Relaxed surfaces of PbCa3Se4 (I4/mmm)

Miller indices refer to the conventional cell with roughly a = 6.0 Å, c = 35.9 Å. A slab's termination, or an adsorbate's site, needn't be the most stable one. Unless it was free, the lattice is the bulk crystal's, which may come from another functional.

A (001) slab (9 Ca, 3 Pb and 12 Se atoms), relaxed in r2SCAN+rVV10 with the first 8 atoms held:
24
Lattice="5.9762 0 0 0 5.9762 0 0 0 30.1048" pbc="T T F"
Se 0 0 13.581
Ca 2.988 0 13.599
Ca 0 2.988 13.599
Se 2.988 2.988 13.618
Pb 0 0 16.588
Se 2.988 0 16.588
Se 0 2.988 16.588
Ca 2.988 2.988 16.588
Se 0 0 7.449
Ca 2.988 0 7.726
Ca 0 2.988 7.726
Se 2.988 2.988 7.657
Pb 0 0 10.519
Se 2.988 0 10.618
Se 0 2.988 10.618
Ca 2.988 2.988 10.628
Se 2.988 2.988 19.523
Se 0 0 19.637
Ca 2.988 0 19.611
Ca 0 2.988 19.611
Ca 2.988 2.988 22.432
Pb 0 0 22.53
Se 2.988 0 22.538
Se 0 2.988 22.538

A (001) slab (9 Ca, 3 Pb and 12 Se atoms), relaxed in r2SCAN+rVV10 with the first 8 atoms held:
24
Lattice="5.9762 0 0 0 5.9762 0 0 0 29.9851" pbc="T T F"
Ca 2.988 2.988 13.443
Pb 0 0 13.517
Se 2.988 0 13.48
Se 0 2.988 13.48
Se 2.988 2.988 16.367
Ca 2.988 0 16.477
Ca 0 2.988 16.477
Se 0 0 16.588
Se 2.988 0 7.533
Se 0 2.988 7.533
Pb 0 0 7.565
Ca 2.988 2.988 7.627
Se 0 0 10.464
Ca 2.988 0 10.463
Ca 0 2.988 10.463
Se 2.988 2.988 10.524
Ca 0 0 19.514
Se 2.988 0 19.467
Se 0 2.988 19.467
Pb 2.988 2.988 19.522
Ca 2.988 0 22.356
Ca 0 2.988 22.356
Se 0 0 22.47
Se 2.988 2.988 22.591

A (101) slab (36 Ca, 12 Pb and 48 Se atoms), relaxed in r2SCAN+rVV10:
96
Lattice="5.9762 0 0 0 36.3633 0 0 0 26.8099" pbc="T T F"
Se 2.988 0.208 7.436
Pb 0 0.224 7.463
Se 2.988 21.152 7.908
Se 0 2.994 7.965
Ca 2.988 2.978 8.064
Ca 0 21.417 8.093
Se 2.988 5.982 8.449
Pb 0 6.017 8.502
Pb 2.988 24.064 8.452
Se 0 24.192 8.466
Se 0 8.983 9.049
Ca 2.988 8.841 9.131
Ca 0 27.079 9.148
Se 2.988 27.208 9.066
Se 2.988 11.815 9.441
Se 0 30.027 9.475
Ca 0 11.808 9.672
Ca 2.988 30.006 9.676
Se 0 14.699 10.057
Se 2.988 32.879 10.077
Ca 2.988 14.67 10.173
Ca 0 32.86 10.182
Ca 2.988 35.826 10.212
Se 0 35.835 10.263
Se 2.988 17.587 10.418
Ca 0 17.542 10.648
Ca 0 2.431 10.839
Se 0 20.536 10.834
Ca 2.988 20.568 10.756
Se 2.988 2.442 10.925
Se 0 5.418 11.3
Ca 2.988 5.369 11.329
Se 2.988 23.564 11.277
Ca 0 23.562 11.359
Ca 0 8.338 11.921
Ca 2.988 26.522 11.897
Se 2.988 8.246 11.953
Se 0 26.432 11.964
Pb 2.988 11.274 12.388
Pb 0 29.474 12.408
Se 0 11.282 12.507
Se 2.988 29.489 12.534
Ca 0 14.232 13.001
Se 2.988 14.202 13.016
Ca 2.988 32.443 12.969
Se 0 32.409 13.052
Se 2.988 35.409 13.321
Pb 2.988 17.193 13.364
Pb 0 35.388 13.446
Se 0 17.171 13.489
Se 0 2.015 13.794
Ca 2.988 1.985 13.809
Ca 0 20.137 13.841
Se 2.988 20.171 13.758
Se 2.988 4.935 14.303
Se 0 23.091 14.276
Pb 0 4.943 14.422
Pb 2.988 23.107 14.402
Se 2.988 26.148 14.846
Ca 2.988 7.879 14.889
Se 0 7.971 14.857
Ca 0 26.058 14.913
Ca 0 10.848 15.481
Se 2.988 10.799 15.51
Se 0 29.017 15.533
Ca 2.988 29.018 15.451
Se 0 13.776 15.885
Ca 2.988 13.786 15.971
Se 2.988 32.045 15.976
Ca 0 32.013 16.054
Ca 2.988 35.039 16.162
Se 0 34.994 16.392
Se 2.988 16.746 16.547
Ca 0 1.547 16.637
Ca 0 16.754 16.598
Ca 2.988 19.721 16.628
Se 0 19.702 16.733
Se 2.988 1.518 16.753
Ca 2.988 4.409 17.138
Ca 0 22.575 17.134
Se 2.988 22.553 17.334
Se 0 4.402 17.369
Ca 0 7.376 17.679
Se 0 25.373 17.744
Ca 2.988 25.501 17.662
Se 2.988 7.234 17.761
Pb 2.988 10.2 18.308
Se 2.988 28.388 18.344
Se 0 10.235 18.361
Pb 0 28.516 18.358
Ca 0 13.239 18.746
Ca 2.988 31.164 18.717
Se 2.988 13.223 18.845
Se 0 31.429 18.902
Pb 2.988 15.993 19.347
Se 0 16.009 19.374

A (102) slab (36 Ca, 12 Pb and 48 Se atoms), relaxed in r2SCAN+rVV10:
96
Lattice="5.9762 0 0 0 37.8079 0 0 0 25.443" pbc="T T F"
Pb 0 4.038 7.513
Se 2.988 3.986 7.458
Se 2.988 13.163 7.457
Se 2.988 22.81 7.451
Se 2.988 32.359 7.538
Ca 0 13.41 7.687
Ca 0 22.841 7.712
Ca 0 32.424 7.731
Pb 2.988 15.951 8.437
Se 0 6.693 8.538
Se 0 16.085 8.486
Se 0 25.471 8.519
Se 0 35.141 8.452
Ca 2.988 6.563 8.607
Ca 2.988 25.497 8.649
Ca 2.988 35.009 8.633
Se 2.988 9.394 9.392
Pb 0 28.292 9.431
Se 2.988 28.327 9.391
Se 2.988 18.868 9.497
Se 2.988 37.772 9.487
Ca 0 9.344 9.626
Ca 0 18.772 9.63
Ca 0 37.776 9.614
Ca 2.988 2.807 10.101
Se 0 2.857 10.136
Ca 2.988 12.234 10.215
Pb 2.988 21.699 10.151
Ca 2.988 31.182 10.199
Se 0 12.22 10.292
Se 0 21.666 10.306
Se 0 31.238 10.323
Se 2.988 15.096 11.185
Se 2.988 5.53 11.308
Ca 0 5.619 11.302
Ca 0 15.104 11.289
Ca 0 24.604 11.34
Pb 0 34.088 11.296
Se 2.988 24.68 11.4
Se 2.988 34.052 11.373
Pb 2.988 8.449 12.18
Se 0 27.49 12.152
Ca 2.988 27.49 12.197
Se 0 8.444 12.329
Se 0 17.876 12.35
Ca 2.988 17.918 12.274
Ca 2.988 36.899 12.271
Se 0 36.895 12.365
Se 2.988 1.958 13.114
Se 2.988 11.315 13.078
Se 2.988 30.334 13.093
Ca 0 11.311 13.172
Ca 0 20.72 13.246
Ca 0 30.292 13.169
Pb 0 1.954 13.263
Se 2.988 20.72 13.291
Se 0 23.53 14.043
Ca 2.988 4.783 14.141
Se 0 4.872 14.135
Pb 2.988 14.122 14.147
Se 0 14.158 14.07
Ca 2.988 23.606 14.102
Ca 2.988 33.106 14.154
Se 0 33.114 14.258
Se 2.988 16.972 15.119
Se 2.988 26.544 15.137
Ca 0 17.028 15.244
Ca 0 35.976 15.228
Se 2.988 35.99 15.151
Se 2.988 7.545 15.307
Ca 0 7.596 15.342
Pb 0 26.511 15.292
Ca 2.988 1.058 15.817
Ca 2.988 10.434 15.829
Ca 2.988 29.438 15.813
Se 0 29.342 15.946
Se 0 10.438 15.956
Pb 2.988 19.918 16.012
Se 0 1.008 16.051
Se 0 19.883 16.052
Ca 0 3.839 16.836
Ca 0 13.201 16.81
Ca 0 22.713 16.794
Se 2.988 3.709 16.905
Se 2.988 22.739 16.924
Se 2.988 13.069 16.991
Se 2.988 32.125 16.957
Pb 0 32.259 17.006
Ca 2.988 15.786 17.712
Ca 2.988 25.369 17.731
Ca 2.988 34.8 17.756
Pb 2.988 6.364 17.93
Se 0 15.851 17.905
Se 0 6.416 17.985
Se 0 25.4 17.992
Se 0 35.047 17.986
